Relaxed crystal structures

Zr3C2Bi2 (R-3m), relaxed in r2SCAN+D4:
{"group": "R-3m", "cell": {"a": 3.387, "c": 42.333}, "sites": [["Zr", "3a", 0, 0, 0], ["Zr", "6c", 0, 0, 0.394], ["Bi", "6c", 0, 0, 0.1203], ["C", "6c", 0, 0, 0.3003]]}

Pt3Bi4 (R-3m), relaxed in r2SCAN+D4:
{"group": "R-3m", "cell": {"a": 4.167, "c": 35.292}, "sites": [["Pt", "3a", 0, 0, 0], ["Pt", "6c", 0, 0, 0.0834], ["Bi", "6c", 0, 0, 0.3757], ["Bi", "6c", 0, 0, 0.2096]]}

Pt3Bi4 (P-3m1), relaxed in r2SCAN+D4:
{"group": "P-3m1", "cell": {"a": 4.195, "c": 11.247}, "sites": [["Pt", "1a", 0, 0, 0], ["Pt", "2c", 0, 0, 0.2596], ["Bi", "2d", "1/3", "2/3", 0.1309], ["Bi", "2d", "2/3", "1/3", 0.3837]]}

Zr3Bi2P2 (R-3m), relaxed in r2SCAN+D4:
{"group": "R-3m", "cell": {"a": 3.653, "c": 42.82}, "sites": [["Zr", "3a", 0, 0, 0], ["Zr", "6c", 0, 0, 0.4038], ["Bi", "6c", 0, 0, 0.1254], ["P", "6c", 0, 0, 0.2967]]}

Li2Bi4Te (R-3m), relaxed in r2SCAN+D4:
{"group": "R-3m", "cell": {"a": 4.456, "c": 40.447}, "sites": [["Te", "3a", 0, 0, 0], ["Li", "6c", 0, 0, 0.3529], ["Bi", "6c", 0, 0, 0.4274], ["Bi", "6c", 0, 0, 0.1342]]}

YBi4Te2 (R-3m), relaxed in r2SCAN+D4:
{"group": "R-3m", "cell": {"a": 4.388, "c": 43.971}, "sites": [["Y", "3a", 0, 0, 0], ["Te", "6c", 0, 0, 0.2936], ["Bi", "6c", 0, 0, 0.4318], ["Bi", "6c", 0, 0, 0.1368]]}

Cu2Bi4Te (R-3m), relaxed in r2SCAN+rVV10:
{"group": "R-3m", "cell": {"a": 4.434, "c": 36.742}, "sites": [["Te", "3a", 0, 0, 0], ["Cu", "6c", 0, 0, 0.3463], ["Bi", "6c", 0, 0, 0.4209], ["Bi", "6c", 0, 0, 0.132]]}

Li2Bi4Te (R-3m), relaxed in r2SCAN+D4:
{"group": "R-3m", "cell": {"a": 4.443, "c": 38.551}, "sites": [["Te", "3a", 0, 0, 0], ["Li", "6c", 0, 0, 0.3102], ["Bi", "6c", 0, 0, 0.4236], ["Bi", "6c", 0, 0, 0.1333]]}

Li2Bi4I (R-3m), relaxed in r2SCAN+rVV10:
{"group": "R-3m", "cell": {"a": 4.323, "c": 39.693}, "sites": [["I", "3a", 0, 0, 0], ["Li", "6c", 0, 0, 0.2926], ["Bi", "6c", 0, 0, 0.4237], ["Bi", "6c", 0, 0, 0.1352]]}

RhBi6 (R-3m), relaxed in r2SCAN+rVV10:
{"group": "R-3m", "cell": {"a": 4.297, "c": 41.063}, "sites": [["Rh", "3a", 0, 0, 0], ["Bi", "6c", 0, 0, 0.3044], ["Bi", "6c", 0, 0, 0.4256], ["Bi", "6c", 0, 0, 0.1346]]}

Bi2CdO4 (R-3m), relaxed in r2SCAN+rVV10:
{"group": "R-3m", "cell": {"a": 3.886, "c": 28.598}, "sites": [["Cd", "3a", 0, 0, 0], ["Bi", "6c", 0, 0, 0.2309], ["O", "6c", 0, 0, 0.3013], ["O", "6c", 0, 0, 0.0997]]}

Hg3Bi4 (R-3m), relaxed in r2SCAN+D4:
{"group": "R-3m", "cell": {"a": 4.541, "c": 37.446}, "sites": [["Hg", "3a", 0, 0, 0], ["Hg", "6c", 0, 0, 0.2942], ["Bi", "6c", 0, 0, 0.4253], ["Bi", "6c", 0, 0, 0.1359]]}

Hg3Bi2Sb2 (R-3m), relaxed in r2SCAN+D4:
{"group": "R-3m", "cell": {"a": 4.35, "c": 39.052}, "sites": [["Hg", "3a", 0, 0, 0], ["Hg", "6c", 0, 0, 0.2917], ["Sb", "6c", 0, 0, 0.4255], ["Bi", "6c", 0, 0, 0.1345]]}

Hg3Bi2Sb2 (R3m), relaxed in r2SCAN+D4:
{"group": "R3m", "cell": {"a": 4.376, "c": 38.542}, "sites": [["Hg", "3a", 0, 0, 0], ["Hg", "3a", 0, 0, 0.2917], ["Hg", "3a", 0, 0, 0.7084], ["Sb", "3a", 0, 0, 0.4247], ["Bi", "3a", 0, 0, 0.1341], ["Bi", "3a", 0, 0, 0.5697], ["Sb", "3a", 0, 0, 0.8605]]}
